Relaxed surfaces of COAl2 (I-42d)

Miller indices refer to the conventional cell with roughly a = 4.4 Å, c = 8.9 Å. A slab's termination, or an adsorbate's site, needn't be the most stable one. Unless it was free, the lattice is the bulk crystal's, which may come from another functional.

A (101) slab (24 Al, 12 C and 12 O atoms), relaxed in r2SCAN+rVV10 with the first 18 atoms held:
48
Lattice="5.5438 0 0 -2.0428 8.0856 0 0 0 25.8334" pbc="T T F"
Al 0.055 1.176 10.931
Al 1.805 5.219 10.931
C 3.793 0.758 11.386
C 0 4.801 11.386
Al 2.827 2.327 11.883
Al -0.966 6.37 11.883
C 1.021 1.958 12.379
C 2.772 6.001 12.379
Al 0.091 3.561 12.835
Al 1.842 7.604 12.835
O 3.793 3.158 13.372
O 0 7.201 13.372
Al 1.113 0.768 13.868
Al 2.863 4.811 13.868
O 4.815 0.316 14.365
O 1.021 4.358 14.365
Al 3.848 1.934 14.902
Al 0.055 5.977 14.902
Al 2.022 6.565 6.864
Al -0.127 8.043 7.088
C 3.522 7.811 7.352
C 2.655 4.764 7.641
Al 4.714 1.272 8.078
C 2.812 1.224 8.292
C 3.814 4.734 8.381
Al 2.376 3.067 8.629
Al 3.622 6.679 8.949
O -0.028 2.299 9.388
O 1.873 6.538 9.591
Al -0.88 3.891 9.926
Al 0.862 8.078 9.893
O -0.963 7.59 10.357
O 2.769 3.58 10.47
C 2.042 1.493 15.364
C 3.812 5.53 15.357
Al 2.783 7.068 15.727
Al 1.113 3.067 15.925
C 1.021 6.809 16.339
C 4.833 2.704 16.422
Al 3.815 4.284 16.845
Al 2.134 0.322 16.919
O 1.984 4.047 17.211
O -1.749 8.004 17.527
Al 4.599 1.299 17.652
Al 1.041 5.507 17.738
O -0.744 5.275 18.218
O 3.082 0.899 18.298
Al 3.489 6.465 18.595

A (102) slab (28 Al, 14 C and 14 O atoms), relaxed in r2SCAN+rVV10:
56
Lattice="4.4055 0 0 0 12.7182 0 0 0 23.5167" pbc="T T F"
C 2.187 7.926 6.721
C 2.335 4.607 6.813
Al 1.423 6.248 6.894
O 2.047 1.556 7.136
Al 1.261 3.184 7.186
Al 1.329 9.496 7.205
O 2.118 11.168 7.173
Al 1.291 12.696 7.377
Al 3.509 7.909 8.055
O 4.379 3.154 8.547
Al 3.248 4.805 8.483
O 0.025 6.32 8.473
C 4.286 0.019 8.58
Al 3.262 1.62 8.65
C 4.391 9.522 8.555
Al 3.327 11.086 8.616
C 2.168 4.841 10.098
Al 1.035 0.069 10.183
C 2.13 1.645 10.183
Al 1.117 3.269 10.201
Al 1.07 6.438 10.177
Al 0.993 9.513 10.208
O 2.142 11.203 10.19
O 2.07 8.021 10.274
Al 3.224 4.964 11.683
C 4.338 6.477 11.736
O 4.349 0.131 11.761
Al 3.204 1.717 11.758
O 4.349 3.304 11.756
Al 3.243 8.076 11.758
C 4.338 9.675 11.781
Al 3.224 11.189 11.833
O 2.07 8.132 13.243
Al 1.117 0.166 13.315
C 2.13 1.79 13.333
Al 1.035 3.365 13.334
O 2.142 4.95 13.327
Al 0.993 6.639 13.309
Al 1.07 9.714 13.34
C 2.168 11.311 13.419
Al 3.262 1.814 14.867
C 4.286 3.415 14.937
Al 3.327 5.066 14.901
O 4.379 0.281 14.97
C 4.391 6.631 14.962
O 0.025 9.833 15.044
Al 3.248 11.348 15.034
Al 3.509 8.243 15.462
Al 1.291 3.456 16.14
Al 1.261 0.251 16.33
O 2.118 4.984 16.343
Al 1.329 6.657 16.312
O 2.047 1.878 16.381
Al 1.423 9.905 16.623
C 2.335 11.546 16.704
C 2.187 8.227 16.796

A (111) slab (28 Al, 14 C and 14 O atoms), relaxed in r2SCAN+rVV10 with the first 21 atoms held:
56
Lattice="6.2303 0 0 -3.1152 9.6862 0 0 0 23.9057" pbc="T T F"
Al -1.525 7.588 9.971
C 0 8.684 10.309
O 3.115 8.684 10.309
Al 3.147 4.937 10.647
Al -0.032 4.916 10.708
C -1.558 6.012 11.046
O 1.558 6.012 11.046
Al 4.705 2.244 11.446
Al 1.525 2.265 11.385
C 0 3.34 11.784
O 3.115 3.34 11.784
Al 0.032 9.279 12.122
Al 3.083 9.259 12.183
O 1.558 0.668 12.521
C 4.673 0.668 12.521
Al -1.59 6.607 12.859
Al 1.59 6.587 12.92
O 0 7.682 13.259
C 3.115 7.682 13.259
Al 0.032 3.935 13.597
Al 3.083 3.915 13.658
Al 1.486 8.684 7.23
C 6.066 0.143 7.256
Al -1.699 8.868 7.264
O -0.081 9.536 7.43
Al -0.15 5.856 7.506
Al 3.145 5.977 7.793
C 1.46 6.895 7.939
O -1.655 7.187 8.1
Al 4.74 3.327 8.435
Al 1.578 3.291 8.709
C 3.149 4.321 8.753
O 0.035 4.317 8.875
Al -0.025 0.636 9.11
Al 3.078 0.57 9.215
O 4.649 1.721 9.462
C 1.544 1.634 9.552
Al 1.511 7.581 9.903
O -1.571 4.889 13.712
C 1.536 5.017 14.005
Al 4.593 1.13 14.41
Al 1.532 1.265 14.443
C 3.1 2.295 14.734
O -0.056 2.354 14.826
Al 2.971 8.151 15.2
Al -0.085 8.258 15.206
O 1.469 9.209 15.306
C -1.723 9.255 15.271
Al 1.544 5.608 15.892
C -0.042 6.623 16.181
O 3.018 6.611 16.23
Al 3.074 3.148 16.431
Al -0.13 3.351 16.444
Al -1.662 5.787 16.674
O 1.497 3.928 16.763
C 4.542 3.971 17.209

A (100) slab (40 Al, 20 C and 20 O atoms), relaxed in r2SCAN+rVV10:
80
Lattice="4.4055 0 0 0 18.3431 0 0 0 24.9338" pbc="T T F"
O 2.055 16.258 7.026
O 0.124 4.389 7.055
C 3.735 0.662 7.244
C 2.83 1.651 7.248
Al 3.381 3.429 7.905
Al 3.208 17.211 7.876
Al 1.081 1.15 8.023
Al 0.976 5.413 8.118
Al 1.22 15.229 8.098
Al 3.768 8.38 8.228
Al 1.123 10.282 8.212
Al 2.863 12.218 8.272
C 2.107 13.775 9.023
C 2.29 4.491 9.131
C 0.112 6.854 9.072
C 4.296 16.145 9.093
O 2.036 0.01 9.249
O 2.342 9.111 9.243
O 4.319 11.51 9.222
O 0.114 2.303 9.253
Al 3.351 5.704 10.139
Al 3.253 14.937 10.126
Al 3.27 1.149 10.292
Al 1.197 3.399 10.271
Al 1.157 7.974 10.264
Al 1.075 12.673 10.254
Al 0.958 17.236 10.259
Al 3.342 10.303 10.385
O 2.279 6.844 11.342
C 2.187 11.497 11.321
O 4.367 13.785 11.287
O 2.129 16.032 11.316
C 4.328 0.007 11.402
C 2.202 2.282 11.428
O 0.023 4.612 11.374
C 0.091 9.149 11.367
Al 1.071 1.115 12.435
Al 1.133 10.348 12.44
Al 3.263 12.628 12.447
Al 3.263 3.422 12.487
Al 1.133 5.703 12.494
Al 3.419 8.025 12.467
Al 1.071 14.935 12.499
Al 3.269 17.197 12.467
C 2.202 13.768 13.506
C 4.328 16.043 13.532
O 2.129 0.018 13.618
O 4.367 2.265 13.647
C 2.187 4.553 13.613
C 0.091 6.902 13.567
O 2.279 9.206 13.592
O 0.023 11.439 13.56
Al 3.342 5.747 14.548
Al 3.27 14.901 14.642
Al 1.075 3.378 14.68
Al 1.157 8.076 14.669
Al 1.197 12.651 14.663
Al 0.958 17.158 14.674
Al 3.253 1.114 14.808
Al 3.351 10.346 14.795
O 4.319 4.54 15.711
O 2.342 6.94 15.69
O 0.114 13.747 15.681
O 2.036 16.04 15.685
C 2.29 11.559 15.803
C 4.296 18.248 15.84
C 2.107 2.275 15.91
C 0.112 9.196 15.862
Al 2.863 3.832 16.661
Al 1.123 5.768 16.722
Al 3.768 7.67 16.706
Al 1.22 0.821 16.836
Al 0.976 10.638 16.816
Al 1.081 14.9 16.911
Al 3.381 12.621 17.029
Al 3.208 17.182 17.058
C 2.83 14.399 17.686
C 3.735 15.388 17.69
O 0.124 11.661 17.879
O 2.055 18.135 17.907

A (100) slab (40 Al, 20 C and 20 O atoms), relaxed in r2SCAN+rVV10:
80
Lattice="4.4055 0 0 0 18.3431 0 0 0 24.9338" pbc="T T F"
O 0.133 4.355 7.073
O 2.025 16.291 7.053
C 3.718 0.674 7.211
C 2.828 1.634 7.213
Al 1.676 9.887 7.592
Al 3.378 3.44 7.941
Al 3.186 17.202 7.923
Al 3.696 8.253 7.976
Al 1.07 1.154 8.089
Al 0.982 5.432 8.103
Al 1.202 15.206 8.096
Al 2.894 12.185 8.235
C 0.119 6.892 9.031
C 2.07 13.732 8.994
C 2.283 4.495 9.127
C 4.283 16.139 9.102
O 2.034 0.012 9.243
O 0.097 2.298 9.246
O 2.39 9.123 9.257
O 4.224 11.542 9.288
Al 3.339 5.753 10.123
Al 3.238 14.879 10.102
Al 1.163 8.033 10.225
Al 1.026 12.589 10.214
Al 3.258 1.152 10.346
Al 1.176 3.436 10.292
Al 0.949 17.212 10.28
Al 3.34 10.318 10.376
O 0.012 4.626 11.34
O 2.269 6.851 11.311
C 2.158 11.485 11.344
O 4.348 13.786 11.286
O 2.115 16.025 11.311
C 4.331 0.004 11.411
C 2.178 2.29 11.426
C 0.075 9.143 11.365
Al 1.124 10.318 12.443
Al 3.237 12.607 12.44
Al 1.045 1.143 12.463
Al 3.237 3.443 12.494
Al 1.124 5.732 12.491
Al 3.414 8.025 12.467
Al 1.045 14.907 12.471
Al 3.251 17.197 12.467
C 2.178 13.76 13.508
C 4.331 16.046 13.523
O 2.115 0.025 13.623
O 4.348 2.264 13.648
C 2.158 4.565 13.589
C 0.075 6.908 13.569
O 2.269 9.199 13.623
O 0.012 11.424 13.594
Al 3.34 5.733 14.558
Al 1.176 12.614 14.641
Al 3.258 14.898 14.588
Al 1.026 3.461 14.72
Al 1.163 8.017 14.709
Al 0.949 17.181 14.654
Al 3.238 1.171 14.832
Al 3.339 10.297 14.811
O 4.224 4.508 15.646
O 2.39 6.928 15.676
O 0.097 13.752 15.688
O 2.034 16.038 15.691
C 2.283 11.555 15.807
C 4.283 18.255 15.832
C 2.07 2.318 15.94
C 0.119 9.158 15.902
Al 2.894 3.865 16.699
Al 1.202 0.844 16.838
Al 0.982 10.618 16.831
Al 1.07 14.896 16.845
Al 3.696 7.797 16.958
Al 3.378 12.61 16.993
Al 3.186 17.191 17.011
Al 1.676 6.164 17.341
C 2.828 14.416 17.721
C 3.718 15.376 17.722
O 0.133 11.695 17.861
O 2.025 18.102 17.881

A (103) slab (40 Al, 20 C and 20 O atoms), relaxed in r2SCAN+rVV10 with the first 32 atoms held:
80
Lattice="8.3397 0 0 2.3273 8.4981 0 0 0 26.7923" pbc="T T F"
O 3.88 1.221 11.041
O 5.043 5.471 11.041
Al 5.71 1.862 11.329
Al 6.873 6.111 11.329
C 6.886 0.398 11.669
C 8.049 4.647 11.669
Al 0.328 1.005 11.983
Al 1.492 5.254 11.983
C 2.716 3.824 12.297
C 3.88 8.073 12.297
Al 3.31 0.235 12.637
Al 4.474 4.484 12.637
O 5.722 3.001 12.925
O 6.886 7.25 12.925
Al 7.528 3.695 13.239
Al 8.692 7.944 13.239
O 8.728 2.177 13.553
O 9.892 6.426 13.553
Al 2.219 2.818 13.841
Al 3.382 7.067 13.841
C 3.395 1.354 14.181
C 4.559 5.603 14.181
Al 5.177 1.961 14.495
Al 6.341 6.21 14.495
C 6.401 0.531 14.809
C 7.565 4.78 14.809
Al 8.159 1.191 15.149
Al 9.323 5.44 15.149
O 2.231 3.957 15.437
O 3.395 8.206 15.437
Al 2.874 0.402 15.751
Al 4.037 4.651 15.751
C 2.546 6.133 7
Al 9.411 7.257 7.083
Al 4.198 6.545 7.792
Al 2.959 2.195 7.854
O 7.445 0.442 8.13
O 4.389 1.07 8.076
O 5.629 5.426 8.074
Al 1.914 4.825 8.201
Al 7.395 5.973 8.232
Al 6.049 1.47 8.528
O 8.509 4.522 8.6
Al 0.862 0.891 8.665
C 3.188 3.661 9.052
C 4.307 7.915 9.126
Al 5.004 4.277 9.377
Al 6.107 8.482 9.489
C 6.241 2.861 9.751
C 7.403 7.139 9.781
Al 8.009 3.559 10.084
Al 9.147 7.568 10.342
O 0.861 2.048 10.37
O 2.077 6.339 10.624
Al 2.651 2.762 10.707
Al 3.805 6.968 10.749
O 6.355 7.45 15.837
O 5.231 3.169 16.14
Al 8.086 7.822 16.105
Al 7.026 3.769 16.328
C 8.217 2.316 16.679
C 9.302 6.526 16.738
Al 1.666 2.859 17.083
C 3.028 1.51 17.402
C 3.817 5.303 17.739
Al 4.672 2.361 17.84
O 6.924 4.734 17.893
Al 7.759 1.117 18.006
Al 2.396 6.869 17.991
Al 8.595 5.356 18.166
O 1.32 3.921 18.487
O 3.039 8.484 18.528
O 6.056 0.991 18.562
Al 5.682 5.795 18.554
Al 2.546 0.172 18.652
C 4.031 4.262 18.678
C 6.115 7.408 19.354
Al 8.013 7.749 19.406
C 9.478 6.435 19.579
Al 2.313 4.857 19.666
